Relaxed structures: F-43m InSb(111)A on P-3m1 TiS2(0001)

4 cells of InSb(111)A on 7 of TiS2(0001), with [1-10] along [5-4-10]; the film is strained by −2.2% and −2.2% in the plane and +1.4% along its normal. The learned potential PET-MAD placed the film on the substrate, for up to three pairs of terminations. DFT then relaxed up to 6 Å on each side of the interface, with the rest of the substrate held and the rest of the film rigid, and the same atoms of each slab alone.

The interface (24 In, 56 S, 24 Sb and 28 Ti atoms), relaxed in r2SCAN+rVV10:
132
Lattice="-1.7061 8.8651 0 -6.8243 -5.9101 0 0 0 57.6" pbc="T T F"
S -6.826 -1.976 6.674
S -3.414 -1.976 6.674
S -5.12 0.979 6.674
S -1.708 0.979 6.674
S -6.826 3.934 6.674
S -3.414 3.934 6.674
S -1.708 6.889 6.674
Ti -5.123 -2.968 8.085
Ti -6.829 -0.013 8.085
Ti -3.417 -0.013 8.085
Ti -5.123 2.942 8.085
Ti -1.711 2.942 8.085
Ti -3.417 5.897 8.085
Ti -1.711 8.852 8.085
S -6.826 -3.945 9.49
S -5.12 -0.99 9.49
S -1.708 -0.99 9.49
S -6.826 1.965 9.49
S -3.414 1.965 9.49
S -5.12 4.92 9.49
S -1.708 4.92 9.49
S -6.824 -1.97 12.4
S -3.412 -1.97 12.4
S -5.118 0.985 12.4
S -1.706 0.985 12.4
S -6.824 3.94 12.4
S -3.412 3.94 12.4
S -1.706 6.895 12.4
Ti -5.118 -2.955 13.806
Ti -6.824 0 13.806
Ti -3.412 0 13.806
Ti 0 0 13.806
Ti -5.118 2.955 13.806
Ti -1.706 2.955 13.806
Ti -3.412 5.91 13.806
S -6.824 -3.94 15.213
S -5.118 -0.985 15.213
S -1.706 -0.985 15.213
S -6.824 1.97 15.213
S -3.412 1.97 15.213
S -5.118 4.925 15.213
S -1.706 4.925 15.213
S -6.824 -1.97 18.124
S -3.412 -1.97 18.124
S -5.118 0.985 18.124
S -1.706 0.985 18.124
S -6.824 3.94 18.124
S -3.412 3.94 18.124
S -1.706 6.895 18.124
Ti -5.118 -2.955 19.53
Ti -6.824 0 19.53
Ti -3.412 0 19.53
Ti 0 0 19.53
Ti -5.118 2.955 19.53
Ti -1.706 2.955 19.53
Ti -3.412 5.91 19.53
S -6.824 -3.94 20.937
S -5.118 -0.985 20.937
S -1.706 -0.985 20.937
S -6.824 1.97 20.937
S -3.412 1.97 20.937
S -5.118 4.925 20.937
S -1.706 4.925 20.937
S -6.839 -1.939 23.817
S -5.125 0.991 23.841
S -1.716 0.963 23.809
S -6.796 3.95 23.811
S -3.383 -1.957 23.857
S -3.432 3.967 23.858
S -1.715 6.874 23.858
Ti -5.145 -2.925 25.184
Ti -3.441 0.009 25.243
Ti -5.122 2.929 25.239
Ti -1.716 2.904 25.18
Ti -8.486 2.965 25.184
Ti -6.814 0.003 25.257
Ti -3.405 5.9 25.262
S -6.822 -3.943 26.579
S -5.125 -0.999 26.658
S -1.66 -0.963 26.69
S -6.82 1.984 26.659
S -3.396 1.954 26.65
S -5.153 4.945 26.692
S -1.712 4.872 26.693
In -1.029 -0.605 29.344
In -1.905 4.168 29.414
In -5.707 5.308 29.403
Sb -6.857 -3.921 29.851
Sb -3.792 -0.782 29.898
Sb -7.342 0.651 29.912
Sb -4.417 2.818 29.88
In -4.283 3.393 32.644
In -6.869 -3.945 32.691
In -3.487 -1.021 32.686
In -7.735 0.53 32.695
Sb -3.474 5.86 33.716
Sb -6.054 -1.48 33.757
Sb -2.598 1.421 33.754
Sb -6.848 2.963 33.756
In -6.016 -1.487 36.553
In -2.603 1.468 36.553
In -6.869 2.945 36.553
In -3.456 5.9 36.553
Sb -4.309 -3.457 37.552
Sb -0.896 -0.502 37.552
Sb -5.162 0.975 37.552
Sb -1.749 3.93 37.552
In -4.309 -3.457 40.376
In -0.897 -0.502 40.376
In -5.163 0.975 40.376
In -1.75 3.93 40.376
Sb -6.868 -3.95 41.375
Sb -3.456 -0.995 41.375
Sb -7.721 0.483 41.375
Sb -4.309 3.438 41.375
In -6.869 -3.95 44.199
In -3.456 -0.995 44.199
In -7.722 0.483 44.199
In -4.309 3.438 44.199
Sb -6.015 -1.487 45.198
Sb -2.603 1.468 45.198
Sb -6.868 2.945 45.198
Sb -3.455 5.9 45.198
In -6.863 2.925 47.909
In -6.093 -1.52 48.096
In -2.581 1.522 48.095
In -3.412 5.828 48.094
Sb -4.322 -3.507 49.098
Sb -0.864 -0.512 49.091
Sb -5.184 0.981 49.108
Sb -1.754 3.913 49.285
In -6.877 2.926 51.019

The strained slab of F-43m InSb(111)A alone (24 In and 24 Sb atoms), relaxed in r2SCAN+rVV10:
48
Lattice="-1.7061 8.8651 0 -6.8243 -5.9101 0 0 0 34.56" pbc="T T F"
In -4.044 -3.453 6.687
Sb -3.71 -0.683 6.699
In -0.951 -0.666 6.691
Sb -7.327 0.566 6.699
Sb -4.496 2.908 6.7
In -1.96 4.097 6.687
Sb -6.855 -3.906 6.753
In -3.467 -1.002 9.544
In -7.722 0.47 9.544
In -4.333 3.381 9.539
In -6.872 -3.953 9.614
Sb -6.018 -1.487 10.606
Sb -2.612 1.444 10.608
Sb -6.883 2.921 10.607
Sb -3.472 5.863 10.562
In -6.031 -1.503 13.412
In -2.619 1.452 13.412
In -6.884 2.93 13.412
In -3.472 5.885 13.412
Sb -4.324 -3.473 14.411
Sb -0.912 -0.518 14.411
Sb -5.177 0.96 14.411
Sb -1.765 3.915 14.411
In -4.325 -3.473 17.236
In -0.913 -0.518 17.236
In -5.178 0.96 17.236
In -1.766 3.915 17.236
Sb -6.883 -3.965 18.235
Sb -3.471 -1.01 18.235
Sb -7.736 0.467 18.235
Sb -4.324 3.422 18.235
In -6.884 -3.965 21.059
In -3.472 -1.01 21.059
In -7.737 0.467 21.059
In -4.325 3.422 21.059
Sb -6.03 -1.503 22.058
Sb -2.618 1.452 22.058
Sb -6.883 2.93 22.058
Sb -3.471 5.885 22.058
In -6.879 2.91 24.769
In -6.109 -1.536 24.956
In -2.597 1.507 24.955
In -3.427 5.813 24.954
Sb -4.337 -3.522 25.957
Sb -0.879 -0.527 25.951
Sb -5.2 0.965 25.968
Sb -1.77 3.897 26.145
In -6.892 2.91 27.878

The interface (24 In, 56 S, 24 Sb and 28 Ti atoms), relaxed in r2SCAN+rVV10:
132
Lattice="-1.7061 8.8651 0 -6.8243 -5.9101 0 0 0 57.6" pbc="T T F"
S -6.826 -1.976 7.177
S -3.414 -1.976 7.177
S -5.12 0.979 7.177
S -1.708 0.979 7.177
S -6.826 3.934 7.177
S -3.414 3.934 7.177
S -1.708 6.889 7.177
Ti -5.123 -2.968 8.588
Ti -6.829 -0.013 8.588
Ti -3.417 -0.013 8.588
Ti -5.123 2.942 8.588
Ti -1.711 2.942 8.588
Ti -3.417 5.897 8.588
Ti -1.711 8.852 8.588
S -6.826 -3.945 9.992
S -5.12 -0.99 9.992
S -1.708 -0.99 9.992
S -6.826 1.965 9.992
S -3.414 1.965 9.992
S -5.12 4.92 9.992
S -1.708 4.92 9.992
S -6.824 -1.97 12.903
S -3.412 -1.97 12.903
S -5.118 0.985 12.903
S -1.706 0.985 12.903
S -6.824 3.94 12.903
S -3.412 3.94 12.903
S -1.706 6.895 12.903
Ti -5.118 -2.955 14.309
Ti -6.824 0 14.309
Ti -3.412 0 14.309
Ti 0 0 14.309
Ti -5.118 2.955 14.309
Ti -1.706 2.955 14.309
Ti -3.412 5.91 14.309
S -6.824 -3.94 15.716
S -5.118 -0.985 15.716
S -1.706 -0.985 15.716
S -6.824 1.97 15.716
S -3.412 1.97 15.716
S -5.118 4.925 15.716
S -1.706 4.925 15.716
S -6.824 -1.97 18.626
S -3.412 -1.97 18.626
S -5.118 0.985 18.626
S -1.706 0.985 18.626
S -6.824 3.94 18.626
S -3.412 3.94 18.626
S -1.706 6.895 18.626
Ti -5.118 -2.955 20.033
Ti -6.824 0 20.033
Ti -3.412 0 20.033
Ti 0 0 20.033
Ti -5.118 2.955 20.033
Ti -1.706 2.955 20.033
Ti -3.412 5.91 20.033
S -6.824 -3.94 21.44
S -5.118 -0.985 21.44
S -1.706 -0.985 21.44
S -6.824 1.97 21.44
S -3.412 1.97 21.44
S -5.118 4.925 21.44
S -1.706 4.925 21.44
S -6.815 -1.978 24.318
S -3.376 -2.015 24.334
S -5.118 0.984 24.336
S -1.685 0.965 24.328
S -3.412 3.89 24.315
S -6.772 3.924 24.365
S -1.677 6.921 24.382
Ti -6.754 -5.812 25.738
Ti -5.136 -2.946 25.703
Ti -6.838 -0.055 25.712
Ti -3.421 -0.007 25.66
Ti -1.704 2.92 25.732
Ti -3.355 5.825 25.665
Ti -5.061 2.874 25.765
S -1.658 -1.024 27.099
S -6.806 -3.901 27.211
S -5.122 -1.02 27.168
S -3.379 1.921 27.191
S -5.069 4.894 27.166
S -1.669 4.892 27.195
S -6.819 1.961 27.253
In -6.817 -1.944 29.303
Sb -2.92 -0.855 29.267
In -4.848 5.159 29.721
In -6.869 2.131 29.875
Sb -5.595 -4.139 30.956
Sb -2.473 4.269 31.018
Sb -5.387 0.084 31.097
Sb -2.549 7.232 31.124
In -2.59 1.288 31.247
In -4.983 -3.878 33.753
In -1.571 -0.9 33.848
In -5.861 0.579 33.828
In -2.457 3.566 33.825
Sb -4.139 -1.392 34.838
Sb -0.727 1.563 34.838
Sb -4.992 3.041 34.838
Sb -1.579 5.996 34.838
In -4.139 -1.392 37.662
In -0.727 1.563 37.662
In -4.993 3.041 37.662
In -1.58 5.996 37.662
Sb -6.698 -1.884 38.661
Sb -3.286 1.071 38.661
Sb -7.551 2.548 38.661
Sb -4.139 5.503 38.661
In -6.699 -1.884 41.485
In -3.287 1.071 41.485
In -7.552 2.548 41.485
In -4.139 5.503 41.485
Sb -4.992 -3.854 42.484
Sb -1.579 -0.899 42.484
Sb -5.845 0.578 42.484
Sb -2.433 3.533 42.484
In -4.993 -3.854 45.309
In -1.58 -0.899 45.309
In -5.846 0.578 45.309
In -2.433 3.533 45.309
Sb -4.135 -1.38 46.328
Sb -0.738 1.558 46.326
Sb -4.985 3.029 46.326
Sb -1.579 5.995 46.266
In -7.012 -4.256 49.096
In -4.324 -1.92 49.096
In -5.348 3.446 49.099
In -1.584 5.987 49.072
Sb -6.773 -1.819 50.42
Sb -7.584 2.436 50.421
Sb -4.039 5.518 50.423

The strained slab of F-43m InSb(111)A alone (24 In and 24 Sb atoms), relaxed in r2SCAN+rVV10:
48
Lattice="-1.7061 8.8651 0 -6.8243 -5.9101 0 0 0 35.84" pbc="T T F"
Sb -5.817 0.543 6.592
In -6.526 -1.508 8.598
In -3.678 0.955 8.596
In -7.249 2.193 8.59
In -4.107 5.476 9.357
Sb -5.12 -3.921 9.515
Sb -1.496 -0.767 9.513
Sb -2.301 3.376 9.517
Sb -5.822 0.549 10.349
In -4.992 -3.88 12.451
In -1.536 -0.882 12.453
In -2.379 3.488 12.452
In -5.811 0.56 13.009
Sb -4.106 -1.41 13.589
Sb -0.694 1.545 13.589
Sb -4.959 3.023 13.589
Sb -1.547 5.978 13.589
In -4.107 -1.41 16.413
In -0.695 1.545 16.413
In -4.96 3.023 16.413
In -1.548 5.978 16.413
Sb -6.665 -1.902 17.412
Sb -3.253 1.053 17.412
Sb -7.518 2.53 17.412
Sb -4.106 5.485 17.412
In -6.666 -1.903 20.236
In -3.254 1.053 20.236
In -7.519 2.53 20.236
In -4.107 5.485 20.236
Sb -4.959 -3.873 21.235
Sb -1.547 -0.917 21.235
Sb -5.812 0.56 21.235
Sb -2.4 3.515 21.235
In -4.96 -3.873 24.059
In -1.548 -0.917 24.059
In -5.813 0.56 24.059
In -2.401 3.515 24.059
Sb -1.546 5.977 25.017
Sb -4.102 -1.398 25.078
Sb -0.705 1.54 25.076
Sb -4.952 3.011 25.076
In -6.979 -4.275 27.846
In -4.291 -1.938 27.847
In -5.315 3.428 27.849
In -1.551 5.969 27.822
Sb -6.74 -1.837 29.17
Sb -7.551 2.418 29.172
Sb -4.007 5.499 29.173
